Relaxed point defects in ScAlCO (P63mc)

Each is one defect in a periodic cell, named by the atoms that it adds and removes. Nearby atoms may have rearranged, and its site needn't be the most stable one. Unless it was free, the lattice is the bulk crystal's, which may come from another functional.

Al in place of one O atom (Al19C18O17Sc18, charge +4, atomic moments summing to 0.4 μB), loosely relaxed in r2SCAN+rVV10:
72
Lattice="9.7178 0 0 4.8589 8.4158 0 0 0 10.1613" pbc="T T T"
Sc 8.095 4.678 0.04
C 4.784 0.984 1.336
C 3.242 3.657 1.336
C 1.672 0.969 1.358
C 6.471 3.74 1.403
C 9.721 3.739 1.406
C 8.096 6.553 1.406
C 11.398 6.584 1.521
C 8.095 0.854 1.6
C 4.789 6.585 1.597
Al 0.187 0.112 2.102
Al 6.233 0.129 2.126
Al 3.226 5.34 2.125
Al 3.235 0.001 2.194
Al 4.857 2.808 2.2
Al 8.097 2.812 2.239
Al 11.334 2.806 2.193
Al 6.482 5.611 2.24
Al 9.726 5.618 2.234
Al 12.895 7.451 3.006
O 12.941 5.788 3.911
O 11.478 8.319 3.911
O 3.261 0.024 3.987
O 1.649 2.816 3.985
O 4.853 2.806 3.995
O 8.096 2.809 4.025
O 6.479 5.612 4.028
O 9.725 5.617 4.023
Sc 4.866 0.947 5.092
Sc 1.724 1.001 5.142
Sc 3.246 3.751 5.09
Sc 6.506 3.76 5.062
Sc 9.725 3.751 5.065
Sc 8.108 6.555 5.066
Sc 8.067 1.033 5.22
Sc 4.923 6.482 5.219
Sc 11.277 6.518 5.234
C 3.254 1.881 6.475
C 6.483 1.868 6.494
C 9.729 1.868 6.474
C 4.859 4.684 6.492
C 8.101 4.68 6.508
C 11.343 4.677 6.51
C 6.482 7.494 6.473
C 9.721 7.489 6.512
C 12.965 7.489 6.484
Al 0.011 0.009 7.289
Al 6.479 0.004 7.319
Al 4.877 2.82 7.278
Al 8.111 2.845 7.308
Al 11.332 2.825 7.282
Al 3.241 5.615 7.314
Al 6.516 5.607 7.308
Al 9.694 5.6 7.312
Al 8.11 8.405 7.285
O 6.503 0.01 9.113
O 4.878 2.819 9.066
O 8.096 2.785 9.1
O 11.315 2.807 9.068
O 3.256 5.633 9.108
O 6.457 5.624 9.099
O 9.728 5.618 9.102
O 8.086 8.4 9.07
O 14.569 8.414 9.096
Sc 3.228 1.866 10.104
Sc 6.455 1.907 10.11
Sc 9.725 1.902 10.103
Sc 4.874 4.641 10.109
Sc 11.308 4.656 10.116
Sc 6.506 7.474 10.107
Sc 9.683 7.466 10.115
Sc 12.945 7.475 10.153

Al in place of one O atom (Al19C18O17Sc18, charge -2, atomic moments summing to 0.5 μB), loosely relaxed in r2SCAN+rVV10:
72
Lattice="9.7178 0 0 4.8589 8.4158 0 0 0 10.1613" pbc="T T T"
Sc 3.251 1.875 0.009
Sc 6.454 1.871 0.005
Sc 8.088 4.662 0.068
Sc 11.329 4.666 0.062
Sc 9.712 7.47 0.067
C 1.648 0.945 1.217
C 8.068 0.946 1.231
C 4.86 6.497 1.232
C 4.863 0.938 1.428
C 3.245 3.736 1.422
C 6.478 3.736 1.411
C 9.72 3.722 1.434
C 11.349 6.549 1.439
C 8.086 6.551 1.433
Al 4.858 8.398 1.731
Al 3.2 0.012 2.202
Al 6.516 0.011 2.205
Al 1.612 2.759 2.197
Al 4.862 2.807 2.229
Al 8.105 2.757 2.195
Al 3.271 5.629 2.199
Al 6.444 5.63 2.197
Al 9.715 5.604 2.229
Al 9.771 0.099 3.922
O 6.447 0.04 3.995
O 3.299 0.061 3.987
O 1.727 2.845 3.978
O 4.856 2.805 4.02
O 7.993 2.845 3.973
O 6.458 5.53 3.98
O 3.263 5.566 3.992
O 9.71 5.598 4.001
Sc 9.721 3.658 5.041
Sc 4.865 0.943 5.106
Sc 3.244 3.743 5.109
Sc 6.493 3.747 5.125
Sc 8.054 6.576 5.061
Sc 11.351 6.556 5.069
Sc 7.98 0.999 5.244
Sc 4.851 6.425 5.208
Sc 1.754 1.008 5.256
C 8.103 4.678 6.475
C 11.326 4.682 6.466
C 9.719 7.462 6.463
C 3.282 1.895 6.587
C 6.46 1.886 6.579
C 9.722 1.933 6.638
C 4.863 4.668 6.58
C 6.541 7.457 6.621
C 12.912 7.457 6.59
Al 4.865 8.412 7.22
Al 4.872 2.82 7.338
Al 8.1 2.861 7.317
Al 11.343 2.865 7.317
Al 6.523 5.59 7.31
Al 9.711 5.6 7.273
Al 12.915 5.588 7.303
Al 8.156 8.394 7.315
Al 11.291 8.388 7.309
O 4.852 8.399 9.029
O 4.866 2.804 9.1
O 1.667 2.889 9.087
O 8.055 2.883 9.087
O 6.524 5.536 9.081
O 12.907 5.544 9.076
O 9.72 5.609 9.08
O 8.196 8.409 9.088
O 11.252 8.396 9.08
Sc 9.714 1.898 9.991
Sc 6.52 7.449 9.994
Sc 12.905 7.446 10.01
Sc 4.85 4.653 10.152

Al in place of one C atom (Al19C17O18Sc18, charge -1), relaxed in r2SCAN+rVV10:
72
Lattice="9.7178 0 0 4.8589 8.4158 0 0 0 10.1613" pbc="T T T"
Sc 3.252 1.86 0.046
Sc 6.454 1.86 0.043
Sc 8.086 4.688 0.043
Sc 11.339 4.688 0.044
Sc 6.487 7.459 0.043
Sc 12.938 7.463 0.043
C 1.619 0.937 1.368
C 4.86 0.932 1.417
C 8.101 0.935 1.373
C 3.246 3.744 1.434
C 6.476 3.743 1.434
C 9.72 3.739 1.367
C 4.861 6.539 1.432
C 8.104 6.547 1.42
C 11.336 6.546 1.417
Al 9.719 0.035 2.171
Al 4.86 2.816 2.206
Al 8.129 2.787 2.171
Al 11.307 2.787 2.175
Al 3.249 5.606 2.206
Al 6.47 5.605 2.207
Al 9.718 5.61 2.2
Al 8.098 8.415 2.201
Al 11.336 8.414 2.2
O 3.247 0 3.976
O 1.624 2.805 3.967
O 4.857 2.804 3.983
O 8.093 2.809 3.964
O 3.238 5.608 3.983
O 6.484 5.613 3.982
O 9.722 5.618 3.976
O 4.861 8.409 3.963
O 11.32 8.406 3.977
Sc 3.25 3.748 5.021
Sc 6.476 3.747 5.026
Sc 4.861 6.543 5.026
Sc 1.648 0.924 5.074
Sc 4.866 0.937 5.09
Sc 8.084 0.928 5.06
Sc 9.72 3.773 5.071
Sc 8.103 6.552 5.091
Sc 11.34 6.554 5.09
C 3.302 1.867 6.464
C 6.413 1.878 6.455
C 4.856 4.672 6.472
C 8.059 4.728 6.467
C 11.368 4.729 6.466
C 6.506 7.417 6.468
C 12.935 7.418 6.456
C 9.72 7.48 6.498
Al 9.715 1.87 6.853
Al 3.231 0.004 7.282
Al 6.492 0.007 7.279
Al 4.857 2.806 7.267
Al 3.24 5.608 7.268
Al 6.474 5.607 7.268
Al 9.717 5.6 7.282
Al 1.938 2.989 7.364
Al 7.779 2.993 7.363
Al 4.863 8.045 7.362
O 3.236 0 9.073
O 6.486 0.003 9.071
O 4.861 2.808 9.066
O 1.815 2.915 9.139
O 7.91 2.91 9.14
O 3.244 5.61 9.066
O 6.475 5.607 9.067
O 9.717 5.605 9.073
O 4.858 8.201 9.14
Sc 9.713 1.863 9.863
Sc 9.712 7.475 10.146
Sc 4.852 4.67 10.153

O in place of one C atom (Al40C39O41Sc40, charge +2), relaxed in r2SCAN+rVV10:
160
Lattice="6.4785 -11.2211 0 -8.0981 -2.8053 -10.1613 8.0981 -2.8053 -10.1613" pbc="T T T"
Al 4.864 -14.029 -18.121
Al 3.243 -11.218 -18.123
Al 1.625 -8.414 -18.122
Al 0.001 -5.603 -18.12
O 4.908 -14.055 -16.305
O 8.053 -14.054 -16.306
O 3.255 -11.22 -16.327
O 6.481 -11.205 -16.344
O 1.631 -8.406 -16.327
O 4.863 -8.415 -16.329
O 0.003 -5.556 -16.305
O 3.258 -5.618 -16.343
Sc 6.48 -12.972 -15.351
Sc -1.726 -4.739 -15.351
Sc 1.725 -4.736 -15.35
Sc 3.233 -13.089 -15.275
Sc 1.618 -10.289 -15.257
Sc 0 -7.489 -15.275
Sc 4.852 -10.256 -15.242
Sc 3.263 -7.503 -15.242
C 3.281 -14.972 -13.854
C 9.675 -14.97 -13.852
C 4.887 -12.188 -13.853
C 8.067 -12.192 -13.852
C -1.606 -6.506 -13.854
C 1.609 -6.507 -13.854
C 1.63 -12.158 -13.845
C 6.478 -9.353 -13.834
C 0.004 -9.342 -13.847
C 3.246 -9.348 -13.84
C 4.859 -6.544 -13.834
O 6.479 -14.964 -13.638
Al 1.628 -14.021 -13.043
Al 4.818 -14.005 -13.032
Al 8.138 -14.005 -13.03
Al 11.33 -14.021 -13.041
Al 0.002 -11.219 -13.042
Al 3.241 -11.228 -13.043
Al 6.478 -11.222 -13.037
Al 9.714 -11.234 -13.039
Al -1.612 -8.411 -13.045
Al 1.615 -8.412 -13.044
Al 4.867 -8.412 -13.029
Al 8.095 -8.413 -13.029
Al 0.001 -5.658 -13.033
Al -3.241 -5.614 -13.041
Al 3.24 -5.611 -13.038
Al 6.482 -5.613 -13.029
O 1.63 -14.027 -11.256
O 4.892 -14.044 -11.271
O 8.065 -14.045 -11.27
O 11.327 -14.028 -11.254
O 0.002 -11.219 -11.251
O 3.248 -11.225 -11.256
O 6.479 -11.224 -11.252
O 9.709 -11.23 -11.252
O -1.616 -8.407 -11.258
O 1.62 -8.407 -11.257
O -3.236 -5.609 -11.255
O 0.002 -5.572 -11.272
O 3.236 -5.61 -11.253
O 4.859 -8.416 -11.244
O 8.098 -8.416 -11.242
O 6.481 -5.609 -11.242
Sc -1.619 -12.155 -10.167
Sc 1.625 -12.153 -10.168
Sc 4.865 -12.151 -10.156
Sc 8.092 -12.153 -10.154
Sc 11.334 -12.154 -10.165
Sc 6.479 -9.35 -10.158
Sc 9.714 -9.351 -10.157
Sc -3.241 -9.348 -10.167
Sc 0.004 -9.346 -10.168
Sc 3.243 -9.347 -10.161
Sc -4.861 -6.546 -10.166
Sc -1.622 -6.539 -10.166
Sc 1.625 -6.543 -10.158
Sc 4.86 -6.545 -10.161
Sc 8.098 -6.547 -10.154
Sc -6.478 -3.741 -10.166
Sc -3.236 -3.743 -10.165
Sc 3.236 -3.746 -10.163
Sc 6.478 -3.741 -10.164
Sc 0.001 -3.738 -10.121
C 3.245 -13.091 -8.764
C 9.712 -13.093 -8.761
C 4.858 -10.287 -8.753
C 8.097 -10.288 -8.751
C -3.239 -7.476 -8.762
C 0.001 -7.476 -8.764
C 3.237 -7.48 -8.755
C -4.855 -4.676 -8.762
C -1.62 -4.675 -8.754
C 1.619 -4.676 -8.751
C 4.854 -4.677 -8.759
C 0.004 -13.09 -8.745
C 6.478 -13.09 -8.749
C 12.953 -13.092 -8.743
C -1.619 -10.282 -8.746
C 1.616 -10.287 -8.745
C 11.341 -10.288 -8.741
C 6.478 -7.48 -8.75
C 9.719 -7.48 -8.75
C 8.098 -4.669 -8.739
Al -0.005 -11.223 -7.961
Al 3.24 -11.223 -7.962
Al 6.477 -11.22 -7.955
Al 9.716 -11.224 -7.959
Al -1.619 -8.403 -7.986
Al 1.618 -8.413 -7.963
Al 4.858 -8.415 -7.959
Al 8.099 -8.416 -7.957
Al -3.239 -5.609 -7.964
Al -0.001 -5.613 -7.959
Al 3.237 -5.613 -7.96
Al 6.474 -5.61 -7.959
Al -4.847 -2.811 -7.985
Al -1.622 -2.804 -7.958
Al 1.622 -2.805 -7.957
Al 4.846 -2.812 -7.982
O 3.234 -11.231 -6.166
O 6.478 -11.224 -6.163
O 9.724 -11.233 -6.165
O 1.608 -8.417 -6.167
O 4.855 -8.417 -6.166
O 8.102 -8.416 -6.165
O -0.002 -5.613 -6.166
O 3.234 -5.614 -6.166
O 6.473 -5.601 -6.164
O -1.619 -2.806 -6.165
O 1.618 -2.809 -6.165
O 4.841 -2.816 -6.18
Sc 1.626 -10.285 -5.112
Sc 4.862 -10.284 -5.09
Sc 8.095 -10.285 -5.09
Sc 3.234 -7.491 -5.089
Sc 6.478 -7.485 -5.092
Sc 0.015 -7.446 -5.076
Sc -1.611 -4.671 -5.077
Sc 1.614 -4.674 -5.08
Sc 4.83 -4.712 -5.081
Sc -3.198 -1.874 -5.076
Sc 0 -1.872 -5.083
Sc 3.198 -1.877 -5.077
C 4.851 -12.158 -3.673
C 8.106 -12.159 -3.674
C 3.231 -9.354 -3.681
C 6.479 -9.349 -3.678
C 1.609 -6.558 -3.674
C 4.859 -6.538 -3.677
C -0.001 -3.741 -3.672
C 3.236 -3.745 -3.673
Al 6.479 -11.216 -2.875
Al 4.861 -8.415 -2.877
Al 3.231 -5.618 -2.871
Al 1.615 -2.81 -2.869
O 6.478 -11.219 -1.085
O 4.858 -8.417 -1.087
O 3.235 -5.617 -1.084
O 1.616 -2.804 -1.082

C in place of one O atom (Al40C41O39Sc40, charge -2), relaxed in r2SCAN+rVV10:
160
Lattice="6.4785 -11.2211 0 -8.0981 -2.8053 -10.1613 8.0981 -2.8053 -10.1613" pbc="T T T"
Al 4.859 -14.034 -18.125
Al 3.235 -11.224 -18.12
Al 1.612 -8.414 -18.127
Al -0.001 -5.613 -18.119
O 4.825 -13.974 -16.343
O 8.131 -13.972 -16.344
O 3.233 -11.227 -16.332
O 6.479 -11.22 -16.335
O 1.648 -8.475 -16.345
O 4.861 -8.419 -16.335
C -0.001 -5.614 -16.26
O 3.302 -5.613 -16.345
Sc -0.001 -7.445 -15.312
Sc -1.588 -4.697 -15.312
Sc 1.584 -4.696 -15.313
Sc 3.239 -13.103 -15.225
Sc 6.476 -13.122 -15.243
Sc 1.611 -10.283 -15.225
Sc 4.849 -10.294 -15.25
Sc 3.211 -7.47 -15.244
C 3.216 -14.953 -13.809
C 6.479 -14.934 -13.795
C 9.741 -14.949 -13.812
C 1.612 -12.162 -13.826
C 4.855 -12.156 -13.836
C 8.102 -12.151 -13.839
C -0.003 -9.378 -13.807
C 3.238 -9.357 -13.836
C 6.476 -9.354 -13.843
C -1.645 -6.561 -13.795
C 1.644 -6.562 -13.794
C 4.862 -6.547 -13.84
Al 8.097 -8.42 -13.054
Al 0 -5.611 -13.078
Al 1.615 -14.03 -13.036
Al 4.856 -14.04 -13.041
Al 8.101 -14.037 -13.044
Al 11.342 -14.023 -13.04
Al -0.003 -11.226 -13.035
Al 3.239 -11.222 -13.043
Al 6.477 -11.227 -13.049
Al 9.718 -11.217 -13.05
Al -1.609 -8.411 -13.041
Al 1.607 -8.413 -13.041
Al 4.852 -8.415 -13.05
Al -3.231 -5.605 -13.042
Al 3.23 -5.604 -13.044
Al 6.475 -5.615 -13.05
O 11.339 -14.021 -11.253
O 3.246 -11.218 -11.253
O 6.478 -11.221 -11.256
O 9.711 -11.214 -11.26
O 4.859 -8.418 -11.256
O 8.096 -8.427 -11.264
O -0.001 -5.611 -11.26
O 6.472 -5.62 -11.263
O 1.617 -14.027 -11.249
O 4.849 -14.019 -11.242
O 8.106 -14.017 -11.245
O -0.001 -11.225 -11.248
O -1.624 -8.428 -11.241
O 1.622 -8.429 -11.242
O -3.253 -5.609 -11.242
O 3.251 -5.607 -11.244
Sc -1.621 -12.165 -10.165
Sc 1.613 -12.16 -10.17
Sc 4.856 -12.156 -10.166
Sc 8.101 -12.155 -10.169
Sc 11.343 -12.155 -10.173
Sc -3.24 -9.353 -10.162
Sc -0.001 -9.357 -10.168
Sc 3.237 -9.353 -10.165
Sc 6.479 -9.349 -10.169
Sc 9.719 -9.349 -10.167
Sc -4.863 -6.545 -10.164
Sc -1.62 -6.545 -10.185
Sc 1.619 -6.544 -10.187
Sc 4.861 -6.544 -10.167
Sc 8.098 -6.542 -10.176
Sc -6.487 -3.737 -10.165
Sc -3.246 -3.738 -10.168
Sc 0 -3.741 -10.187
Sc 3.245 -3.735 -10.172
Sc 6.486 -3.736 -10.167
C 0.014 -13.084 -8.806
C 3.241 -13.091 -8.763
C 6.478 -13.092 -8.762
C 9.715 -13.089 -8.766
C 12.941 -13.082 -8.809
C -1.621 -10.288 -8.758
C 1.621 -10.284 -8.762
C 4.859 -10.286 -8.757
C 8.097 -10.285 -8.759
C 11.334 -10.284 -8.766
C -3.241 -7.481 -8.756
C -0.001 -7.48 -8.762
C 3.24 -7.479 -8.76
C 6.478 -7.485 -8.768
C 9.716 -7.485 -8.767
C -4.863 -4.676 -8.759
C -1.621 -4.676 -8.763
C 1.619 -4.675 -8.764
C 4.861 -4.674 -8.762
C 8.097 -4.696 -8.812
Al -0.003 -11.228 -7.964
Al 3.236 -11.224 -7.962
Al 6.478 -11.222 -7.964
Al 9.719 -11.223 -7.963
Al -1.62 -8.418 -7.962
Al 1.62 -8.415 -7.964
Al 4.861 -8.415 -7.962
Al 8.097 -8.414 -7.963
Al -3.242 -5.61 -7.963
Al -0.001 -5.61 -7.971
Al 3.24 -5.608 -7.966
Al 6.483 -5.607 -7.968
Al -4.867 -2.805 -7.965
Al -1.62 -2.806 -7.965
Al 1.62 -2.805 -7.966
Al 4.865 -2.803 -7.967
O 3.244 -11.22 -6.172
O 6.48 -11.222 -6.174
O 9.714 -11.22 -6.173
O 1.625 -8.412 -6.175
O 4.861 -8.423 -6.173
O 8.098 -8.422 -6.173
O 6.448 -5.67 -6.186
O 0.001 -5.611 -6.18
O 3.239 -5.611 -6.177
O -1.613 -2.806 -6.175
O 1.615 -2.805 -6.176
O 4.796 -2.807 -6.186
Sc 1.617 -10.297 -5.069
Sc 4.86 -10.285 -5.078
Sc 8.1 -10.287 -5.074
Sc -0.002 -7.49 -5.091
Sc 3.247 -7.478 -5.088
Sc 6.489 -7.472 -5.066
Sc -1.629 -4.677 -5.09
Sc 1.627 -4.675 -5.091
Sc 4.886 -4.662 -5.082
Sc -3.252 -1.868 -5.069
Sc 0 -1.872 -5.083
Sc 3.251 -1.869 -5.068
C 4.864 -12.157 -3.674
C 8.09 -12.158 -3.673
C 6.475 -9.36 -3.672
C 3.246 -9.344 -3.674
C 1.622 -6.543 -3.683
C 4.859 -6.547 -3.677
C -0.001 -3.743 -3.68
C 3.235 -3.74 -3.679
Al 6.477 -11.226 -2.885
Al 4.86 -8.41 -2.885
Al 3.246 -5.606 -2.888
Al 1.621 -2.81 -2.888
O 6.478 -11.223 -1.098
O 4.858 -8.404 -1.097
O 3.238 -5.611 -1.095
O 1.626 -2.815 -1.1

One Sc vacancy (Al40C40O40Sc39, charge -3), relaxed in r2SCAN+rVV10:
159
Lattice="6.4785 -11.2211 0 -8.0981 -2.8053 -10.1613 8.0981 -2.8053 -10.1613" pbc="T T T"
Al 4.943 -14.072 -18.157
Al 0.001 -5.514 -18.157
Al 3.264 -11.222 -18.121
Al 1.629 -8.393 -18.121
O 4.86 -14.025 -16.328
O 8.101 -14.026 -16.326
O 3.253 -11.209 -16.324
O 6.483 -11.163 -16.285
O 1.635 -8.412 -16.324
O 4.871 -8.409 -16.311
O 0.001 -5.61 -16.328
O 3.285 -5.639 -16.289
Sc 3.244 -13.092 -15.263
Sc 6.478 -13.087 -15.285
Sc 0.001 -7.478 -15.265
Sc -1.625 -4.679 -15.286
Sc 1.623 -4.679 -15.285
Sc 1.617 -10.289 -15.243
Sc 4.858 -10.281 -15.221
Sc 3.243 -7.485 -15.222
C 6.479 -14.96 -13.853
C 1.625 -12.16 -13.863
C -0.002 -9.344 -13.865
C 3.24 -14.959 -13.84
C 9.718 -14.961 -13.838
C 4.86 -12.155 -13.837
C 8.099 -12.155 -13.836
C 3.236 -9.352 -13.818
C 6.481 -9.346 -13.808
C -1.619 -6.545 -13.841
C 1.619 -6.545 -13.839
C 4.862 -6.546 -13.815
Al 4.865 -14.028 -13.051
Al 8.095 -14.028 -13.05
Al -0.001 -5.604 -13.051
Al 1.622 -14.021 -13.041
Al 11.336 -14.021 -13.038
Al 0.006 -11.216 -13.029
Al 3.232 -11.231 -13.03
Al 6.48 -11.231 -13.03
Al 9.727 -11.231 -13.028
Al -1.615 -8.415 -13.042
Al 1.606 -8.416 -13.032
Al 4.857 -8.414 -13.019
Al 8.102 -8.412 -13.018
Al -3.231 -5.605 -13.04
Al 3.231 -5.604 -13.035
Al 6.479 -5.599 -13.018
O 1.615 -14.019 -11.253
O 4.862 -14.028 -11.258
O 8.095 -14.029 -11.258
O 11.343 -14.021 -11.251
O 0.211 -11.097 -11.305
O -1.617 -8.421 -11.254
O -3.229 -5.604 -11.251
O -0.003 -5.606 -11.258
O 3.257 -11.23 -11.246
O 6.479 -11.224 -11.243
O 9.701 -11.227 -11.244
O 1.618 -8.394 -11.247
O 4.855 -8.417 -11.235
O 8.102 -8.412 -11.236
O 3.233 -5.606 -11.247
O 6.464 -5.622 -11.237
Sc 4.84 -12.161 -10.15
Sc 8.12 -12.16 -10.15
Sc 3.21 -9.363 -10.165
Sc 9.751 -9.355 -10.163
Sc 6.482 -9.347 -10.155
Sc 8.108 -6.512 -10.16
Sc -0.001 -3.74 -10.155
Sc 1.522 -12.154 -10.139
Sc 11.436 -12.152 -10.14
Sc -3.191 -9.429 -10.139
Sc -0.05 -9.436 -10.139
Sc -1.62 -6.558 -10.14
Sc 1.601 -6.56 -10.15
Sc -4.844 -6.535 -10.143
Sc 4.86 -6.524 -10.149
Sc -6.523 -3.656 -10.138
Sc -3.252 -3.731 -10.141
Sc 3.25 -3.733 -10.142
Sc 6.531 -3.653 -10.14
C 0.075 -13.131 -8.654
C 3.264 -13.1 -8.737
C 6.48 -13.092 -8.744
C 9.695 -13.1 -8.739
C 12.881 -13.134 -8.656
C 1.608 -10.293 -8.734
C 4.854 -10.288 -8.748
C 8.103 -10.285 -8.748
C 11.349 -10.287 -8.734
C -1.617 -10.197 -8.65
C -3.231 -7.455 -8.735
C 0.002 -7.451 -8.736
C 3.225 -7.492 -8.744
C 6.477 -7.476 -8.746
C 9.725 -7.475 -8.742
C -4.835 -4.679 -8.737
C -1.611 -4.668 -8.743
C 1.615 -4.669 -8.746
C 4.831 -4.693 -8.738
C 8.099 -4.663 -8.733
Al -0.084 -11.269 -7.995
Al 3.221 -11.233 -7.961
Al 6.479 -11.221 -7.961
Al 9.737 -11.229 -7.962
Al 1.596 -8.428 -7.958
Al 4.851 -8.418 -7.964
Al 8.106 -8.41 -7.966
Al 3.224 -5.622 -7.956
Al 6.476 -5.589 -7.963
Al -1.611 -2.804 -7.953
Al 1.614 -2.804 -7.954
Al -1.617 -8.378 -7.924
Al -3.233 -5.605 -7.949
Al 0.004 -5.6 -7.95
Al -4.829 -2.82 -7.927
Al 4.827 -2.823 -7.93
O 3.242 -11.229 -6.166
O 6.48 -11.222 -6.168
O 9.718 -11.227 -6.168
O 1.611 -8.408 -6.161
O 4.858 -8.418 -6.17
O 8.1 -8.416 -6.171
O 0.003 -5.598 -6.152
O 3.222 -5.614 -6.161
O 6.472 -5.608 -6.168
O -1.609 -2.815 -6.157
O 1.612 -2.815 -6.159
O 4.815 -2.831 -6.134
Sc 1.615 -10.289 -5.099
Sc 4.858 -10.287 -5.074
Sc 8.101 -10.286 -5.076
Sc 0.004 -7.474 -5.058
Sc 3.242 -7.486 -5.075
Sc 6.479 -7.48 -5.078
Sc -1.618 -4.674 -5.059
Sc 1.622 -4.673 -5.059
Sc 4.852 -4.684 -5.074
Sc -3.231 -1.872 -5.069
Sc 0.001 -1.865 -5.069
Sc 3.232 -1.872 -5.071
C 4.855 -12.155 -3.69
C 8.104 -12.155 -3.693
C 3.236 -9.355 -3.698
C 6.479 -9.349 -3.667
C 1.624 -6.545 -3.655
C 4.861 -6.54 -3.695
C 0.002 -3.735 -3.654
C 3.237 -3.74 -3.661
Al 6.48 -11.221 -2.86
Al 4.857 -8.412 -2.863
Al 3.25 -5.613 -2.859
Al 1.624 -2.794 -2.857
O 6.48 -11.46 -1.137
O 4.653 -8.293 -1.139
O 3.243 -5.589 -1.077
O 1.639 -2.812 -1.076
